Relaxed point defects in WTeS (Cm)

Each is one defect in a periodic cell, named by the atoms that it adds and removes. Nearby atoms may have rearranged, and its site needn't be the most stable one. Unless it was free, the lattice is the bulk crystal's, which may come from another functional.

One W vacancy (S18Te18W17, charge -3, atomic moments summing to 2.4 μB), relaxed in r2SCAN+rVV10:
53
Lattice="0 -9.9762 0 8.6562 -4.9881 -0.2101 -2.3706 0 13.9987" pbc="T T T"
Te 8.016 -11.683 1.387
Te 8.032 -8.328 1.41
Te 5.138 -3.295 1.435
Te 5.139 -6.651 1.481
Te 2.26 -1.592 1.508
Te 2.158 -8.208 1.634
S 5.112 -9.981 1.924
S 8.053 -4.956 1.987
S 2.292 -4.965 2.058
W 7.047 -10.006 3.321
W 7 -13.287 3.386
W 4.206 -11.64 3.407
W 4.241 -8.345 3.408
W 7.106 -6.672 3.362
W 4.233 -4.951 3.413
W 1.403 -3.304 3.449
W 1.392 -10.039 3.55
S 5.196 -6.647 4.824
S 5.166 -13.287 4.883
S 2.333 -8.342 4.898
S -0.602 -6.682 4.917
S -0.515 -3.378 4.934
S 2.362 -11.695 4.957
Te 5.215 -9.98 5.334
Te 2.3 -5.079 5.337
Te -0.566 -9.968 5.483
Te 6.851 -11.634 8.321
Te 6.841 -8.3 8.323
Te 3.966 -6.64 8.385
Te 3.943 -3.322 8.368
Te 1.073 -8.3 8.451
Te 1.086 -1.654 8.465
S 6.851 -4.978 8.826
S 3.967 -9.971 8.887
S 1.083 -4.981 8.952
W 5.928 -13.298 10.272
W 5.918 -9.974 10.276
W 3.046 -8.316 10.333
W 5.935 -6.643 10.283
W 3.032 -4.985 10.34
W 3.058 -11.633 10.353
W 0.156 -9.963 10.418
W 0.167 -6.645 10.421
W 0.168 -3.329 10.409
S 4.045 -13.298 11.774
S 1.156 -11.627 11.836
S 1.164 -8.303 11.846
S 4.037 -6.642 11.767
S -1.732 -6.641 11.911
S -1.723 -3.317 11.911
Te 4.043 -9.965 12.287
Te 1.157 -4.976 12.346
Te -1.724 -9.955 12.423

One interstitial S atom (S19Te18W18, charge -2), relaxed in r2SCAN+rVV10:
55
Lattice="0 -9.9762 0 8.6562 -4.9881 -0.2101 -2.3706 0 13.9987" pbc="T T T"
Te 8.11 -11.643 1.468
Te 8.102 -8.285 1.47
Te 5.266 -6.653 1.51
Te 5.254 -3.289 1.513
Te 2.359 -8.309 1.639
Te 2.369 -1.636 1.638
S 5.218 -9.96 2.07
S 2.352 -4.979 2.098
S 8.164 -4.976 2.069
W 7.206 -13.286 3.442
W 7.194 -9.977 3.426
W 4.307 -11.644 3.54
W 4.301 -8.292 3.538
W 7.197 -6.653 3.451
W 4.338 -4.982 3.453
W 1.438 -3.311 3.548
W 1.457 -9.963 3.635
W 1.424 -6.653 3.561
S 5.321 -13.307 4.93
S 5.308 -6.616 4.931
S 2.422 -11.647 5.027
S 2.429 -8.274 5.031
S -0.453 -6.621 5.07
S -0.444 -3.33 5.061
Te 5.311 -9.962 5.415
Te 2.424 -4.973 5.44
Te -0.481 -9.963 5.566
Te 6.742 -11.657 8.262
Te 6.74 -8.316 8.269
Te 3.859 -6.675 8.304
Te 3.845 -3.312 8.301
Te 0.943 -8.302 8.378
Te 0.954 -1.684 8.379
S 6.705 -4.997 8.731
S 3.856 -9.981 8.776
S 0.943 -4.995 8.864
W 5.803 -13.325 10.197
W 2.92 -11.625 10.233
W 5.798 -9.993 10.19
W 2.918 -8.346 10.222
W 5.803 -6.654 10.209
W 2.908 -5.001 10.218
W 0.012 -9.985 10.293
W 0.049 -6.658 10.345
W 0.057 -3.343 10.342
S 3.889 -13.29 11.635
S 3.886 -6.67 11.642
S 1.023 -11.619 11.748
S 1.029 -8.343 11.743
S -1.853 -6.657 11.831
S -1.845 -3.338 11.831
Te 3.921 -9.976 12.182
Te 1.087 -4.997 12.263
Te -1.886 -9.986 12.37
S 4.367 -5.012 13.797

One interstitial S atom (S19Te18W18, charge -1, atomic moments summing to 0.7 μB), loosely relaxed in r2SCAN+rVV10:
55
Lattice="0 -9.9762 0 8.6562 -4.9881 -0.2101 -2.3706 0 13.9987" pbc="T T T"
S 7.267 -5.074 0.003
Te 7.954 -11.638 1.451
Te 7.939 -8.297 1.457
Te 5.081 -6.672 1.533
Te 5.068 -3.287 1.528
Te 2.18 -8.307 1.584
Te 2.188 -1.648 1.582
S 5.077 -9.965 2.022
S 7.895 -4.989 2.048
S 2.197 -4.981 2.062
W 7.036 -13.286 3.435
W 7.04 -9.982 3.406
W 4.152 -11.629 3.483
W 4.144 -8.316 3.48
W 7.024 -6.662 3.455
W 1.275 -6.645 3.529
W 4.152 -4.984 3.454
W 1.281 -3.325 3.516
W 1.224 -9.963 3.552
S 5.141 -13.29 4.905
S 5.121 -6.64 4.911
S 2.25 -11.618 4.951
S 2.259 -8.307 4.962
S -0.597 -6.623 5.046
S -0.59 -3.34 5.043
Te 5.153 -9.964 5.389
Te 2.268 -4.974 5.437
Te -0.637 -9.963 5.566
Te 6.873 -11.645 8.283
Te 6.865 -8.319 8.281
Te 3.999 -6.654 8.338
Te 3.982 -3.32 8.335
Te 1.1 -8.28 8.378
Te 1.108 -1.694 8.378
S 6.872 -4.99 8.74
S 3.993 -9.976 8.826
S 1.091 -4.99 8.905
W 5.963 -13.323 10.211
W 5.943 -9.987 10.223
W 5.967 -6.647 10.219
W 3.063 -11.637 10.271
W 0.202 -9.977 10.28
W 3.065 -8.323 10.26
W 3.058 -4.993 10.266
W 0.184 -6.66 10.365
W 0.186 -3.332 10.356
S 4.058 -13.293 11.68
S 4.06 -6.649 11.679
S 1.169 -11.618 11.762
S 1.182 -8.332 11.762
S -1.713 -6.658 11.86
S -1.704 -3.324 11.858
Te 4.054 -9.973 12.203
Te -1.616 -9.976 12.308
Te 1.197 -4.987 12.281

One interstitial Te atom (S18Te19W18, charge -2), relaxed in r2SCAN+rVV10:
55
Lattice="0 -9.9762 0 8.6562 -4.9881 -0.2101 -2.3706 0 13.9987" pbc="T T T"
Te 8.088 -11.561 1.566
Te 8.074 -8.273 1.57
Te 5.178 -6.616 1.617
Te 5.169 -3.25 1.62
Te 2.299 -8.21 1.698
Te 2.311 -1.65 1.704
S 8.084 -4.936 2.031
S 2.295 -4.929 2.212
S 5.215 -9.924 2.308
W 7.171 -13.245 3.478
W 7.153 -6.607 3.493
W 4.262 -11.618 3.639
W 1.4 -9.925 3.621
W 7.18 -9.916 3.585
W 4.275 -8.233 3.627
W 4.269 -4.948 3.583
W 1.376 -6.596 3.692
W 1.365 -3.275 3.689
S 5.301 -13.279 5.01
S 5.292 -6.564 5.02
S 2.367 -11.573 5.092
S 2.383 -8.263 5.089
S -0.503 -6.612 5.169
S -0.498 -3.242 5.178
Te 5.247 -9.919 5.525
Te -0.51 -9.918 5.586
Te 2.387 -4.931 5.56
Te 6.817 -11.668 8.146
Te 6.812 -8.275 8.149
Te 1.049 -8.29 8.292
Te 3.945 -6.653 8.252
Te 3.946 -3.332 8.262
Te 1.065 -1.682 8.292
S 6.791 -4.987 8.648
S 3.93 -9.98 8.702
S 1.059 -4.982 8.767
W 5.905 -9.974 10.034
W 5.917 -13.31 10.128
W 5.905 -6.649 10.128
W 3.031 -11.632 10.181
W 0.106 -9.985 10.192
W 3.033 -8.332 10.165
W 0.12 -6.617 10.217
W 2.997 -5 10.19
W 0.124 -3.351 10.208
S 4.014 -13.302 11.615
S 1.109 -11.647 11.602
S 1.106 -8.289 11.575
S 4.004 -6.656 11.616
S -1.768 -6.616 11.732
S -1.759 -3.348 11.727
Te 4.076 -9.977 12.101
Te 1.122 -4.979 12.179
Te -1.705 -9.978 12.262
Te 1.68 -9.946 13.846

One interstitial Te atom (S18Te19W18, charge -1, atomic moments summing to 0.7 μB), relaxed in r2SCAN+rVV10:
55
Lattice="0 -9.9762 0 8.6562 -4.9881 -0.2101 -2.3706 0 13.9987" pbc="T T T"
Te 4.242 -9.924 -0.085
Te 8.017 -11.559 1.532
Te 8.01 -8.26 1.535
Te 5.116 -6.602 1.599
Te 5.106 -3.249 1.601
Te 2.23 -8.202 1.686
Te 2.238 -1.644 1.69
S 8.024 -4.931 2.012
S 2.242 -4.92 2.195
S 5.123 -9.923 2.323
W 7.106 -13.239 3.456
W 7.131 -9.91 3.537
W 7.089 -6.602 3.471
W 4.179 -11.641 3.625
W 1.339 -9.915 3.605
W 4.192 -8.202 3.607
W 4.224 -4.938 3.565
W 1.308 -6.591 3.659
W 1.299 -3.262 3.656
S 5.248 -13.274 4.998
S 5.234 -6.557 5.003
S 2.291 -11.569 5.077
S 2.31 -8.247 5.071
S -0.567 -6.601 5.138
S -0.56 -3.239 5.146
Te 5.195 -9.912 5.493
Te 2.326 -4.92 5.537
Te -0.565 -9.911 5.57
Te 6.877 -11.686 8.153
Te 6.872 -8.275 8.158
Te 1.1 -8.305 8.317
Te 3.992 -6.659 8.269
Te 3.988 -3.342 8.276
Te 1.117 -1.683 8.318
S 3.997 -9.987 8.716
S 6.841 -4.994 8.673
S 1.11 -4.991 8.807
W 5.986 -9.982 10.038
W 5.962 -13.312 10.142
W 5.953 -6.661 10.148
W 3.092 -11.639 10.198
W 0.158 -9.993 10.219
W 3.096 -8.342 10.183
W 0.174 -6.639 10.248
W 3.055 -5.008 10.214
W 0.18 -3.347 10.241
S 4.065 -13.305 11.637
S 1.174 -11.639 11.629
S 1.171 -8.315 11.605
S 4.056 -6.668 11.64
S -1.712 -6.628 11.747
S -1.699 -3.351 11.745
Te 4.197 -9.984 12.076
Te 1.173 -4.989 12.199
Te -1.675 -9.981 12.273

One interstitial W atom (S18Te18W19, charge +4, atomic moments summing to 1.8 μB), relaxed in r2SCAN+rVV10:
55
Lattice="0 -9.9762 0 8.6562 -4.9881 -0.2101 -2.3706 0 13.9987" pbc="T T T"
Te 8.042 -11.638 1.316
Te 8.027 -8.323 1.321
Te 2.235 -8.306 1.429
Te 5.178 -6.658 1.406
Te 5.17 -3.329 1.408
Te 2.246 -1.678 1.435
S 7.982 -4.997 1.793
S 5.147 -9.984 1.872
S 2.266 -4.995 1.949
W 7.131 -13.303 3.27
W 4.21 -11.63 3.323
W 7.1 -9.99 3.26
W 4.21 -8.349 3.311
W 7.12 -6.67 3.284
W 4.204 -5.005 3.344
W 1.315 -9.99 3.361
W 1.352 -6.658 3.403
W 1.35 -3.342 3.392
S 5.215 -13.29 4.74
S 5.205 -6.674 4.746
S 2.325 -11.623 4.81
S 2.33 -8.339 4.813
S -0.54 -6.646 4.904
S -0.536 -3.343 4.904
Te 5.194 -9.979 5.245
Te 2.336 -4.99 5.331
Te -0.542 -9.981 5.391
Te 6.833 -11.629 8.341
Te 6.824 -8.302 8.341
Te 3.927 -6.642 8.445
Te 3.923 -3.314 8.443
Te 1.031 -8.296 8.484
Te 1.041 -1.651 8.493
S 6.83 -4.977 8.829
S 3.924 -9.974 8.932
S 1.04 -4.979 9.005
W 5.945 -13.304 10.296
W 5.897 -9.979 10.303
W 5.938 -6.641 10.304
W 2.986 -11.627 10.398
W 2.986 -8.327 10.384
W 2.97 -4.981 10.388
W 0.112 -9.966 10.457
W 0.146 -6.665 10.461
W 0.149 -3.307 10.453
S 4.051 -13.264 11.744
S 4.04 -6.668 11.74
S 1.109 -11.611 11.879
S 1.122 -8.312 11.888
S -1.756 -6.637 11.934
S -1.756 -3.317 11.918
Te 4.02 -9.967 12.307
Te -1.769 -9.964 12.472
Te 0.974 -4.979 12.493
W 3.494 -4.982 13.308

One interstitial W atom (S18Te18W19, charge +2, atomic moments summing to 1.8 μB), relaxed in r2SCAN+rVV10:
55
Lattice="0 -9.9762 0 8.6562 -4.9881 -0.2101 -2.3706 0 13.9987" pbc="T T T"
Te 8.068 -11.658 1.37
Te 8.057 -8.332 1.372
Te 2.273 -8.323 1.49
Te 5.202 -6.639 1.456
Te 5.183 -3.375 1.48
Te 2.282 -1.688 1.489
S 5.183 -9.996 1.916
S 8.029 -5.008 1.855
S 2.307 -5.013 2.015
W 7.159 -13.318 3.329
W 7.133 -10.003 3.312
W 7.155 -6.684 3.337
W 4.251 -11.646 3.372
W 1.357 -10.004 3.427
W 4.258 -8.351 3.359
W 4.241 -5.023 3.428
W 1.381 -3.354 3.447
W 1.378 -6.675 3.463
S 5.254 -13.3 4.812
S 5.251 -6.694 4.816
S 2.365 -11.644 4.867
S 2.375 -8.349 4.868
S -0.513 -6.659 4.962
S -0.503 -3.356 4.959
Te 5.23 -9.991 5.29
Te -0.506 -9.991 5.442
Te 2.352 -5.003 5.391
Te 6.839 -11.609 8.36
Te 6.83 -8.293 8.357
Te 1.049 -8.283 8.509
Te 3.938 -6.626 8.463
Te 3.928 -3.301 8.457
Te 1.058 -1.63 8.509
S 6.848 -4.963 8.833
S 3.936 -9.956 8.946
S 1.051 -4.967 8.987
W 5.951 -13.3 10.302
W 5.902 -9.961 10.32
W 5.954 -6.617 10.309
W 2.993 -11.608 10.41
W 2.995 -8.318 10.398
W 2.961 -4.967 10.388
W 0.162 -3.306 10.445
W 0.121 -9.951 10.469
W 0.15 -6.632 10.465
S 4.047 -6.62 11.747
S 4.045 -13.293 11.756
S 1.117 -11.61 11.898
S 1.125 -8.288 11.904
S -1.753 -6.628 11.941
S -1.74 -3.295 11.932
Te 4.026 -9.956 12.324
Te -1.767 -9.947 12.476
Te 0.938 -4.953 12.53
W 3.459 -4.969 13.336

One interstitial W atom (S18Te18W19, charge +3, atomic moments summing to 2.7 μB), loosely relaxed in r2SCAN+rVV10:
55
Lattice="0 -9.9762 0 8.6562 -4.9881 -0.2101 -2.3706 0 13.9987" pbc="T T T"
Te 8.072 -11.648 1.365
Te 8.059 -8.333 1.368
Te 5.206 -6.667 1.449
Te 2.266 -8.322 1.481
Te 5.198 -3.338 1.466
Te 2.276 -1.683 1.483
S 8.018 -5.004 1.842
S 5.178 -9.994 1.917
S 2.296 -5.007 2.003
W 7.16 -13.314 3.319
W 7.131 -9.999 3.308
W 7.15 -6.678 3.327
W 4.24 -11.64 3.371
W 1.347 -10 3.416
W 4.247 -8.355 3.358
W 4.238 -5.016 3.395
W 1.38 -3.347 3.442
W 1.38 -6.674 3.454
S 5.246 -13.301 4.795
S 5.239 -6.685 4.798
S 2.356 -11.635 4.864
S 2.365 -8.349 4.865
S -0.511 -6.656 4.954
S -0.506 -3.349 4.953
Te 5.227 -9.988 5.289
Te -0.516 -9.99 5.436
Te 2.364 -5 5.375
Te 6.841 -11.618 8.368
Te 6.832 -8.292 8.367
Te 1.041 -8.287 8.504
Te 3.94 -6.634 8.467
Te 3.934 -3.3 8.466
Te 1.049 -1.636 8.512
S 6.838 -4.966 8.843
S 3.934 -9.959 8.942
S 1.069 -4.969 9.021
W 5.954 -13.298 10.317
W 5.899 -9.966 10.324
W 5.952 -6.625 10.324
W 2.985 -11.598 10.411
W 2.982 -8.331 10.397
W 2.999 -4.972 10.409
W 0.112 -9.952 10.473
W 0.152 -6.645 10.475
W 0.159 -3.305 10.464
S 4.047 -13.249 11.756
S 4.042 -6.667 11.756
S 1.109 -11.602 11.9
S 1.12 -8.3 11.911
S -1.743 -3.307 11.944
S -1.749 -6.625 11.955
Te 4.023 -9.956 12.329
Te -1.764 -9.953 12.5
Te 0.978 -4.966 12.514
W 3.524 -4.972 13.353

One interstitial W atom (S18Te18W19, charge +1, atomic moments summing to 0.9 μB), loosely relaxed in r2SCAN+rVV10:
55
Lattice="0 -9.9762 0 8.6562 -4.9881 -0.2101 -2.3706 0 13.9987" pbc="T T T"
Te 8.075 -11.66 1.37
Te 8.063 -8.329 1.368
Te 2.282 -8.324 1.487
Te 5.219 -6.636 1.451
Te 5.212 -3.381 1.47
Te 2.294 -1.689 1.486
S 5.192 -9.997 1.916
S 8.037 -5.005 1.861
S 2.322 -5.013 2.008
W 7.172 -13.31 3.336
W 7.146 -10.002 3.31
W 7.164 -6.688 3.339
W 4.261 -11.655 3.367
W 1.368 -10.005 3.428
W 4.266 -8.349 3.355
W 4.251 -5.022 3.429
W 1.39 -3.356 3.443
W 1.388 -6.672 3.459
S 5.264 -13.301 4.815
S 5.26 -6.696 4.816
S 2.375 -11.648 4.864
S 2.384 -8.347 4.866
S -0.499 -6.652 4.964
S -0.492 -3.359 4.959
Te 5.24 -9.993 5.284
Te -0.497 -9.994 5.444
Te 2.361 -5.003 5.389
Te 6.822 -11.606 8.363
Te 6.82 -8.291 8.361
Te 1.04 -8.29 8.511
Te 3.932 -6.635 8.453
Te 3.922 -3.293 8.45
Te 1.044 -1.627 8.512
S 6.828 -4.962 8.85
S 3.929 -9.958 8.955
S 1.035 -4.966 8.986
W 5.926 -13.282 10.308
W 5.901 -9.955 10.326
W 5.93 -6.629 10.317
W 2.981 -11.619 10.414
W 2.984 -8.31 10.399
W 2.961 -4.969 10.364
W 0.112 -9.951 10.473
W 0.137 -6.641 10.463
W 0.148 -3.299 10.453
S 4.02 -13.303 11.766
S 4.029 -6.614 11.759
S 1.107 -11.609 11.906
S 1.117 -8.285 11.907
S -1.759 -6.624 11.949
S -1.75 -3.293 11.949
Te 4.015 -9.955 12.321
Te -1.796 -9.944 12.474
Te 0.981 -4.956 12.485
W 3.448 -4.97 13.336

Te in place of one W atom (S18Te19W17, charge +2), relaxed in r2SCAN+rVV10:
54
Lattice="0 -9.9762 0 8.6562 -4.9881 -0.2101 -2.3706 0 13.9987" pbc="T T T"
Te 8.074 -11.701 1.347
Te 8.028 -8.317 1.33
Te 5.148 -6.65 1.315
Te 5.165 -3.343 1.332
Te 2.374 -1.805 1.373
Te 2.415 -8.331 1.454
S 7.814 -5.059 1.83
S 5.178 -10.004 1.942
S 2.306 -5.097 1.891
W 7.085 -13.274 3.337
W 7.147 -10.019 3.286
W 6.948 -6.717 3.314
W 4.23 -5.023 3.324
W 1.424 -3.444 3.302
W 4.334 -11.757 3.364
W 4.374 -8.24 3.361
W 1.38 -6.625 3.458
Te 1.055 -9.531 3.678
S 2.438 -11.765 4.719
S 5.233 -13.37 4.823
S -0.485 -3.318 4.844
S 5.18 -6.604 4.875
S 2.601 -8.117 5.004
S -0.506 -6.644 4.974
Te 5.246 -10.005 5.269
Te 2.362 -4.946 5.361
Te -0.834 -0.093 5.637
Te 6.822 -11.629 8.378
Te 6.81 -8.298 8.377
Te 3.927 -3.309 8.45
Te 1.037 -8.298 8.516
Te 3.935 -6.641 8.457
Te 1.056 -1.654 8.513
S 3.938 -9.968 8.947
S 6.821 -4.982 8.888
S 1.051 -4.98 9.012
W 5.907 -13.297 10.318
W 5.9 -9.972 10.326
W 5.9 -6.65 10.337
W 3.015 -11.637 10.401
W 3.014 -8.313 10.389
W 3.009 -4.984 10.397
W 0.128 -9.973 10.465
W 0.128 -6.645 10.471
W 0.132 -3.318 10.454
S 4.021 -13.292 11.812
S 4.005 -6.641 11.815
S 1.122 -11.628 11.879
S 1.129 -8.302 11.885
S -1.761 -6.638 11.958
S -1.75 -3.314 11.956
Te 4.012 -9.962 12.311
Te 1.12 -4.967 12.377
Te -1.758 -9.959 12.457

Te in place of one W atom (S18Te19W17, charge +1, atomic moments summing to 0.8 μB), relaxed in r2SCAN+rVV10:
54
Lattice="0 -9.9762 0 8.6562 -4.9881 -0.2101 -2.3706 0 13.9987" pbc="T T T"
Te 5.154 -6.644 1.349
Te 5.157 -3.343 1.344
Te 8.071 -11.704 1.359
Te 8.024 -8.332 1.354
Te 2.363 -1.824 1.38
Te 2.414 -8.289 1.454
S 7.812 -5.069 1.823
S 2.299 -5.065 1.905
S 5.164 -10.001 1.956
W 7.07 -13.297 3.336
W 7.136 -10.032 3.3
W 6.974 -6.718 3.331
W 4.226 -5.014 3.341
W 4.32 -11.761 3.368
W 4.35 -8.24 3.374
W 1.399 -3.444 3.352
W 1.393 -6.619 3.462
Te 1.054 -9.541 3.639
S 2.418 -11.756 4.722
S 5.229 -13.366 4.84
S 5.187 -6.608 4.873
S -0.504 -3.344 4.875
S 2.586 -8.123 5.003
S -0.51 -6.665 4.971
Te 5.234 -10.009 5.274
Te 2.362 -4.96 5.381
Te -0.813 -0.091 5.629
Te 6.828 -11.628 8.37
Te 6.816 -8.295 8.369
Te 3.943 -6.639 8.448
Te 3.933 -3.306 8.439
Te 1.044 -8.294 8.507
Te 1.062 -1.653 8.505
S 3.943 -9.964 8.931
S 6.825 -4.979 8.874
S 1.056 -4.976 8.999
W 5.909 -13.296 10.31
W 5.903 -9.97 10.315
W 5.906 -6.646 10.327
W 3.022 -11.632 10.388
W 3.022 -8.31 10.379
W 3.015 -4.98 10.384
W 0.137 -3.317 10.446
W 0.131 -9.971 10.454
W 0.134 -6.643 10.459
S 4.023 -13.288 11.808
S 4.01 -6.637 11.811
S 1.13 -11.625 11.874
S 1.134 -8.3 11.878
S -1.756 -6.637 11.951
S -1.747 -3.313 11.952
Te 4.015 -9.964 12.302
Te -1.753 -9.959 12.448
Te 1.128 -4.969 12.367

Te in place of one W atom (S18Te19W17, charge -1, atomic moments summing to 0.8 μB), loosely relaxed in r2SCAN+rVV10:
54
Lattice="0 -9.9762 0 8.6562 -4.9881 -0.2101 -2.3706 0 13.9987" pbc="T T T"
Te 2.311 -8.462 1.315
Te 7.92 -11.664 1.354
Te 8.027 -8.351 1.379
Te 5.129 -3.292 1.402
Te 2.251 -1.651 1.441
Te 5.105 -6.658 1.46
S 5.078 -9.981 1.816
S 7.988 -5.018 1.873
S 2.325 -4.829 1.971
W 7.032 -13.35 3.32
W 6.936 -9.988 3.292
W 7.096 -6.708 3.32
W 4.209 -11.598 3.365
W 1.318 -10.075 3.436
W 4.269 -8.405 3.374
W 4.252 -4.927 3.388
W 1.38 -3.211 3.457
Te 1.508 -6.813 3.577
S 5.202 -13.265 4.824
S 5.193 -6.648 4.788
S 2.357 -11.601 4.93
S -0.544 -3.39 4.913
S -0.729 -6.656 4.974
S 2.444 -8.575 5.05
Te -0.578 -10.006 5.427
Te 5.197 -9.984 5.356
Te 2.401 -4.832 5.441
Te 6.866 -11.623 8.366
Te 6.857 -8.292 8.356
Te 3.98 -6.637 8.425
Te 3.982 -3.296 8.435
Te 1.081 -8.292 8.497
Te 1.101 -1.648 8.503
S 3.983 -9.963 8.928
S 6.867 -4.968 8.856
S 1.097 -4.971 8.991
W 5.952 -13.29 10.313
W 5.94 -9.964 10.31
W 5.946 -6.638 10.308
W 3.067 -11.628 10.39
W 0.169 -9.964 10.45
W 3.061 -8.305 10.368
W 3.056 -4.976 10.373
W 0.177 -3.316 10.442
W 0.176 -6.638 10.453
S 4.062 -13.289 11.809
S 4.052 -6.633 11.8
S 1.168 -11.621 11.874
S 1.178 -8.295 11.869
S -1.709 -3.306 11.944
S -1.715 -6.629 11.951
Te 4.058 -9.953 12.303
Te -1.715 -9.963 12.444
Te 1.174 -4.969 12.365

W in place of one S atom (S17Te18W19, charge +2), relaxed in r2SCAN+rVV10:
54
Lattice="0 -9.9762 0 8.6562 -4.9881 -0.2101 -2.3706 0 13.9987" pbc="T T T"
Te 8.076 -11.632 1.29
Te 8.052 -8.295 1.288
Te 5.208 -6.67 1.321
Te 5.193 -3.278 1.312
Te 2.306 -8.319 1.421
Te 2.311 -1.639 1.413
W 5.392 -10.018 1.561
S 8.073 -4.976 1.74
S 2.297 -4.978 1.926
W 7.168 -13.335 3.214
W 7.167 -6.6 3.228
W 4.326 -11.545 3.294
W 7.13 -9.969 3.322
W 4.347 -8.424 3.256
W 4.265 -4.983 3.285
W 1.338 -9.975 3.356
W 1.387 -6.647 3.392
W 1.392 -3.319 3.379
S 5.282 -13.29 4.699
S 5.27 -6.649 4.685
S 2.371 -11.599 4.778
S 2.397 -8.336 4.765
S -0.5 -6.702 4.886
S -0.487 -3.245 4.882
Te 5.272 -9.962 5.325
Te 2.396 -4.974 5.291
Te -0.503 -9.96 5.379
Te 6.775 -11.629 8.469
Te 6.766 -8.327 8.469
Te 3.895 -6.659 8.522
Te 3.886 -3.319 8.523
Te 1.005 -8.31 8.592
Te 1.011 -1.671 8.589
S 6.783 -4.992 8.939
S 3.896 -9.981 9.055
S 1.014 -4.993 9.081
W 5.863 -13.311 10.392
W 5.852 -9.986 10.438
W 5.862 -6.661 10.403
W 2.961 -11.658 10.489
W 0.085 -9.986 10.535
W 2.968 -8.315 10.479
W 0.09 -6.658 10.547
W 2.975 -4.997 10.468
W 0.092 -3.339 10.533
S 3.983 -13.312 11.893
S 3.976 -6.645 11.892
S 1.067 -11.646 11.96
S 1.08 -8.314 11.96
S -1.796 -6.662 12.04
S -1.789 -3.319 12.043
Te 3.888 -9.981 12.449
Te -1.801 -9.976 12.517
Te 1.09 -4.985 12.452

W in place of one S atom (S17Te18W19, charge -4), loosely relaxed in r2SCAN+rVV10:
54
Lattice="0 -9.9762 0 8.6562 -4.9881 -0.2101 -2.3706 0 13.9987" pbc="T T T"
Te 5.026 -3.193 1.275
Te 8.08 -11.617 1.484
Te 2.305 -8.292 1.506
Te 7.982 -8.246 1.457
Te 5.152 -6.592 1.491
Te 2.211 -1.539 1.56
S 2.286 -4.769 1.835
S 8.029 -4.901 1.901
S 5.243 -9.937 2.076
W 6.834 -13.304 3.267
W 1.613 -6.448 3.348
W 4.161 -4.806 3.339
W 4.198 -11.635 3.422
W 4.202 -8.274 3.436
W 7.097 -6.508 3.381
W 7.234 -10.014 3.489
W 1.373 -3.254 3.468
W 1.328 -9.89 3.555
W -0.183 -7.18 4.827
S 5.163 -6.521 4.788
S 5.127 -13.243 4.897
S 2.326 -11.564 4.932
S 2.327 -8.215 4.964
S -0.514 -3.226 5.005
Te 5.279 -9.977 5.346
Te 2.314 -4.881 5.407
Te -0.581 -9.85 5.6
Te 6.859 -11.69 8.257
Te 6.814 -8.373 8.328
Te 1.06 -8.383 8.446
Te 3.963 -6.704 8.37
Te 3.931 -3.364 8.405
Te 1.064 -1.729 8.463
S 6.816 -5.049 8.807
S 3.926 -10.046 8.878
S 1.049 -5.057 8.937
W 5.933 -13.343 10.264
W 5.868 -10.083 10.281
W 3.06 -8.372 10.34
W 5.893 -6.683 10.295
W 3.001 -5.077 10.335
W 3.02 -11.683 10.375
W 0.102 -10.076 10.423
W 0.126 -6.704 10.406
W 0.159 -3.402 10.412
S 4.029 -13.373 11.76
S 1.139 -8.381 11.816
S 4.017 -6.702 11.789
S 1.121 -11.706 11.859
S -1.746 -6.708 11.92
S -1.758 -3.394 11.895
Te 4.016 -10.025 12.297
Te 1.134 -5.061 12.335
Te -1.777 -10.018 12.426

W in place of one S atom (S17Te18W19, charge +1, atomic moments summing to 0.9 μB), relaxed in r2SCAN+rVV10:
54
Lattice="0 -9.9762 0 8.6562 -4.9881 -0.2101 -2.3706 0 13.9987" pbc="T T T"
Te 8.046 -11.646 1.317
Te 8.049 -8.281 1.299
Te 5.194 -3.296 1.347
Te 5.212 -6.668 1.35
Te 2.334 -1.639 1.44
W 5.544 -9.935 1.477
Te 2.322 -8.326 1.456
S 8.083 -4.98 1.765
S 2.29 -4.985 1.94
W 7.153 -13.356 3.241
W 4.371 -11.54 3.278
W 4.374 -8.426 3.271
W 7.166 -6.596 3.254
W 4.252 -4.99 3.313
W 1.352 -9.983 3.377
W 7.183 -9.957 3.365
W 1.377 -6.645 3.413
W 1.396 -3.328 3.396
S 5.261 -13.287 4.71
S 5.262 -6.649 4.706
S 2.434 -11.612 4.772
S 2.419 -8.331 4.778
S -0.494 -6.715 4.918
S -0.465 -3.235 4.922
Te 5.292 -9.967 5.313
Te 2.39 -4.981 5.312
Te -0.487 -9.965 5.404
Te 6.762 -11.631 8.45
Te 6.754 -8.325 8.45
Te 3.882 -6.659 8.506
Te 3.872 -3.318 8.507
Te 0.992 -8.308 8.576
Te 0.999 -1.673 8.574
S 6.768 -4.993 8.921
S 3.881 -9.981 9.036
S 0.998 -4.993 9.065
W 5.85 -13.313 10.375
W 5.839 -9.986 10.418
W 5.848 -6.66 10.387
W 2.947 -11.656 10.473
W 0.069 -9.986 10.517
W 2.953 -8.314 10.461
W 0.075 -6.658 10.532
W 2.958 -4.997 10.452
W 0.078 -3.34 10.518
S 3.968 -13.313 11.876
S 1.052 -11.645 11.946
S 1.065 -8.315 11.945
S 3.961 -6.644 11.875
S -1.813 -6.663 12.024
S -1.804 -3.32 12.027
Te 3.886 -9.977 12.421
Te 1.073 -4.988 12.44
Te -1.813 -9.976 12.505
